Relaxed structures from a DFT study of anatase TiO2 with 1 Si for Ti in 8 formula units; (101) film at +2% biaxial strain

They can include metastable forms, forms that only their symmetry keeps from distorting, and reference structures, such as a clean host or a free molecule. Many lattices were held, and may come from another functional. Learned potentials proposed many of the starting structures, and made any amorphous part.

A crystal, started in the anatase structure (Ti7SiO16), relaxed in PBEsol while clamped as a (101) film:
{"group": "Cm", "cell": {"a": 7.368, "b": 7.606, "c": 9.622, "beta": 91.55}, "sites": [["O", "2a", 0.0011, 0, 0.6889], ["O", "2a", 0.0016, 0.5, 0.7024], ["O", "2a", 0.2368, 0, 0.9526], ["O", "2a", 0.2371, 0, 0.536], ["O", "2a", 0.2408, 0.5, 0.9537], ["O", "2a", 0.2569, 0.5, 0.5355], ["O", "2a", 0.4962, 0.5, 0.3161], ["O", "2a", 0.499, 0, 0.3012], ["O", "4b", 0.247, 0.2486, 0.2102], ["O", "4b", 0.2552, 0.2502, 0.7929], ["O", "4b", 0.4929, 0.252, 0.0485], ["O", "4b", 0.4958, 0.2589, 0.4669], ["Si", "2a", 0.4959, 0.5, 0.5012], ["Ti", "2a", 0.2515, 0, 0.7482], ["Ti", "2a", 0.254, 0.5, 0.7483], ["Ti", "2a", 0.4957, 0, 0.4992], ["Ti", "4b", 0.2421, 0.2501, 0.9983], ["Ti", "4b", 0.4984, 0.2522, 0.2625]]}

A crystal, started in the anatase structure (Ti7SiO16), relaxed in r2SCAN+rVV10 while clamped as a (101) film:
{"group": "Cm", "cell": {"a": 7.375, "b": 7.612, "c": 9.588, "beta": 91.54}, "sites": [["O", "2a", 0.0012, 0, 0.6888], ["O", "2a", 0.0015, 0.5, 0.7029], ["O", "2a", 0.2363, 0, 0.5349], ["O", "2a", 0.2372, 0, 0.953], ["O", "2a", 0.2413, 0.5, 0.9542], ["O", "2a", 0.2575, 0.5, 0.5346], ["O", "2a", 0.4959, 0.5, 0.3162], ["O", "2a", 0.4991, 0, 0.3008], ["O", "4b", 0.2471, 0.2484, 0.2111], ["O", "4b", 0.2547, 0.2502, 0.7921], ["O", "4b", 0.4929, 0.2519, 0.048], ["O", "4b", 0.4959, 0.2594, 0.4678], ["Si", "2a", 0.4958, 0.5, 0.5012], ["Ti", "2a", 0.2512, 0, 0.7479], ["Ti", "2a", 0.2544, 0.5, 0.7478], ["Ti", "2a", 0.4954, 0, 0.4992], ["Ti", "4b", 0.242, 0.2502, 0.9985], ["Ti", "4b", 0.4986, 0.2526, 0.2628]]}

A crystal, started in the anatase structure (Ti7SiO16), relaxed in LDA while clamped as a (101) film:
{"group": "Cm", "cell": {"a": 7.318, "b": 7.549, "c": 9.535, "beta": 91.63}, "sites": [["O", "2a", 0.0015, 0, 0.6894], ["O", "2a", 0.002, 0.5, 0.7028], ["O", "2a", 0.2361, 0, 0.9531], ["O", "2a", 0.2371, 0, 0.5358], ["O", "2a", 0.2399, 0.5, 0.9542], ["O", "2a", 0.2568, 0.5, 0.5353], ["O", "2a", 0.4961, 0.5, 0.3154], ["O", "2a", 0.4992, 0, 0.3005], ["O", "4b", 0.247, 0.2484, 0.2102], ["O", "4b", 0.256, 0.2502, 0.7926], ["O", "4b", 0.4925, 0.2521, 0.0485], ["O", "4b", 0.4958, 0.2589, 0.4674], ["Si", "2a", 0.4958, 0.5, 0.5012], ["Ti", "2a", 0.252, 0, 0.7483], ["Ti", "2a", 0.2545, 0.5, 0.7483], ["Ti", "2a", 0.4955, 0, 0.4993], ["Ti", "4b", 0.2414, 0.2501, 0.9984], ["Ti", "4b", 0.4987, 0.2521, 0.2621]]}
